Relaxed surfaces of Ac3BiS3 (R3c)

Miller indices refer to the conventional cell with roughly a = 13.0 Å, c = 8.2 Å. A slab's termination, or an adsorbate's site, needn't be the most stable one. Unless it was free, the lattice is the bulk crystal's, which may come from another functional.

A (02-21) slab (18 Ac, 6 Bi and 18 S atoms), relaxed in r2SCAN+rVV10 with the first 16 atoms held:
42
Lattice="9.3431 0 0 -0.308 9.338 0 0 0 29.811" pbc="T T F"
S 7.502 6.24 12.578
Bi 1.405 7.681 12.567
Ac 1.049 4.472 13.224
Ac 7.903 9.33 13.42
S 7.717 2.957 13.943
S 1.663 1.589 14.006
Ac 4.642 2.099 14.418
Bi 3.895 5.272 14.9
S 5.227 8.564 14.911
Ac 7.09 5.733 15.557
Ac 2.152 8.061 15.753
S 0.648 5.215 16.339
S 8.516 8.457 16.276
Ac 0.237 2.221 16.752
S 3.138 1.422 17.244
Bi 6.384 2.863 17.233
Bi 4.46 2.346 7.882
Ac 5.378 8.942 8.792
Ac 3.203 4.94 9.101
S 2.684 7.828 9.271
S 6.019 6.043 9.458
Bi 8.601 0.704 9.836
Ac 8.99 6.897 9.981
S 0.534 4.086 10.262
Ac 2.444 1.23 10.724
Ac 6.753 3.353 10.814
S 5.362 0.616 11.692
S 3.843 3.888 11.734
Ac 4.631 6.997 12.194
Ac 5.672 9.052 17.902
Ac 3.557 4.557 18.133
S 6.299 6.221 18.408
S 2.829 7.445 18.765
Ac -0.065 6.339 19.122
S 0.939 3.495 19.388
Ac 2.514 1.074 20.097
Bi 8.443 9.314 20.175
Ac 7.084 2.825 20.546
S 5.195 0.335 20.847
S 4.4 4.077 20.909
Ac 5.605 6.767 21.152
S 8.003 5.386 21.621

A (11-20) slab (12 Ac, 4 Bi and 12 S atoms), relaxed in r2SCAN+rVV10:
28
Lattice="8.0019 0 0 2.9071 7.8317 0 0 0 28.7935" pbc="T T F"
Bi 1.162 2.046 7.624
Ac 6.048 1.805 8.816
S 4.936 4.564 9.195
Ac 5.131 7.566 9.708
S 8.188 6.679 9.928
Ac 2.09 4.15 10.185
S 3.766 1.81 11.143
S 7.772 2.077 11.202
Ac 6.186 4.535 11.96
S 3.662 6.53 12.095
Ac 6.037 0.008 12.599
S 9.061 4.513 13.319
Ac 1.826 1.582 13.596
Bi 4.946 2.774 14.358
Bi 6.4 6.69 14.435
Ac 3.279 5.498 15.197
S 7.607 0.597 15.475
Ac 7.49 3.924 16.194
S 2.208 2.615 16.698
Ac 4.733 0.619 16.833
S 9.225 5.993 17.592
S 5.219 5.726 17.651
Ac 0.637 0.234 18.608
S 6.735 2.764 18.866
Ac 3.678 3.65 19.086
S 3.483 0.648 19.598
Ac 7.502 5.721 19.977
Bi 2.616 5.962 21.169

A (02-21) slab (18 Ac, 6 Bi and 18 S atoms), relaxed in r2SCAN+rVV10 with the first 16 atoms held:
42
Lattice="9.3431 0 0 -0.308 9.338 0 0 0 29.3876" pbc="T T F"
S 5.32 0.695 12.154
Ac 4.6 7.039 12.567
Bi 1.405 7.681 13.048
S 7.502 6.24 13.06
Ac 1.049 4.472 13.706
Ac 7.903 9.33 13.901
S 7.717 2.957 14.424
S 1.663 1.589 14.488
Ac 4.642 2.099 14.9
Bi 3.895 5.272 15.382
S 5.227 8.564 15.393
Ac 7.09 5.733 16.039
Ac 2.152 8.061 16.235
S 0.648 5.215 16.821
S 8.516 8.457 16.758
Ac 0.237 2.221 17.233
Bi 6.356 3.245 7.989
Ac 0.141 2.537 8.18
S 2.945 1.894 8.668
Ac 5.431 0.066 9.182
Ac 3.657 4.794 9.231
S 2.707 7.65 9.695
S 6.061 6.495 9.919
Ac 9.091 6.884 10.347
Bi 8.503 0.637 10.518
S 0.627 4.07 10.64
Ac 2.366 1.218 11.473
Ac 6.875 3.58 11.504
S 3.902 3.951 12.022
S 3.101 1.46 17.695
Bi 6.373 2.782 17.674
Ac 5.696 8.858 18.572
Ac 3.591 4.659 18.713
S 6.466 6.045 19.007
S 2.821 7.526 19.078
Ac -0.015 6.574 19.377
S 0.773 3.749 19.935
Bi 8.889 0.246 20.475
Ac 2.719 1.265 20.66
Ac 6.929 2.94 20.863
S 5.406 0.47 21.189
S 4.199 3.73 21.317

A (10-10) slab (18 Ac, 6 Bi and 18 S atoms), relaxed in r2SCAN+rVV10 with the first 18 atoms held:
42
Lattice="8.3538 0 0 0 12.9935 0 0 0 26.8229" pbc="T T F"
S 5.952 3.204 11.421
S 1.775 9.789 11.421
S 0.383 0.994 11.651
S 4.56 11.999 11.651
Bi 2.873 6.497 12.174
Bi 7.05 6.497 12.174
Ac 0.703 3.943 12.733
Ac 4.88 9.05 12.733
Ac 6.272 0.793 13.434
Ac 2.095 12.201 13.434
S 3.168 2.298 13.45
S 7.345 10.695 13.45
Ac 4.88 4.736 14.106
Ac 0.703 8.257 14.106
S 7.345 3.292 15.172
S 3.168 9.701 15.172
S 1.775 5.503 15.402
S 5.952 7.491 15.402
S 7.122 5.247 8.049
S 2.945 7.746 8.049
Bi 5.604 0.141 8.085
Bi 1.427 12.852 8.085
Ac 7.745 2.563 8.977
Ac 3.568 10.431 8.977
Ac 4.788 6.026 9.499
Ac 0.611 6.968 9.499
S 1.878 4.085 9.812
S 6.055 8.908 9.812
Ac 3.442 1.618 10.322
Ac 7.619 11.376 10.322
Bi 4.357 0.079 16.278
Bi 0.18 12.915 16.278
Ac 2.171 2.691 16.45
Ac 6.348 10.303 16.45
Ac 7.689 5.759 17.048
Ac 3.513 7.234 17.048
S 4.763 4.481 17.323
S 0.587 8.512 17.323
Ac 6.522 2.069 17.732
Ac 2.345 10.924 17.732
S 0.434 3.631 18.653
S 4.61 9.362 18.653

A (01-12) slab (18 Ac, 6 Bi and 18 S atoms), relaxed in r2SCAN+rVV10 with the first 18 atoms held:
42
Lattice="8.0019 0 0 0 12.9935 0 0 0 27.3794" pbc="T T F"
S 6.3 2.298 11.648
S 2.299 4.198 11.648
Bi 1 0 11.816
Bi 5.001 6.497 11.816
Ac 3.509 1.761 13.024
Ac 7.51 4.736 13.024
Ac 6.223 9.05 13.502
Ac 2.222 10.44 13.502
S 1.096 7.491 13.579
S 5.097 11.999 13.579
Ac 7.365 0.793 14.563
Ac 3.364 5.704 14.563
S 5.366 3.204 14.964
S 1.365 3.292 14.964
S 3.752 8.795 15.564
S 7.753 10.695 15.564
Bi 2.453 0 15.732
Bi 6.454 6.497 15.732
Bi 7.34 0.305 7.72
Bi 3.339 6.192 7.72
Ac 5.794 7.963 9.082
Ac 1.794 11.527 9.082
S 3.514 1.125 9.637
Ac 0.841 2.618 9.554
Ac 4.842 3.878 9.554
S 7.515 5.372 9.637
Ac 1.877 7.099 10.555
S 7.929 9.567 10.589
S 3.928 9.923 10.589
Ac 5.877 12.392 10.555
Ac 0.936 8.35 16.947
Ac 4.937 11.14 16.947
S 6.35 0.812 17.477
Ac 3.803 2.707 17.542
Ac 7.804 3.79 17.542
S 2.349 5.685 17.477
Ac 4.765 7.295 18.405
Ac 0.764 12.195 18.405
S 6.791 9.551 18.707
S 2.79 9.939 18.707
S 1.521 1.939 19.106
S 5.521 4.557 19.106
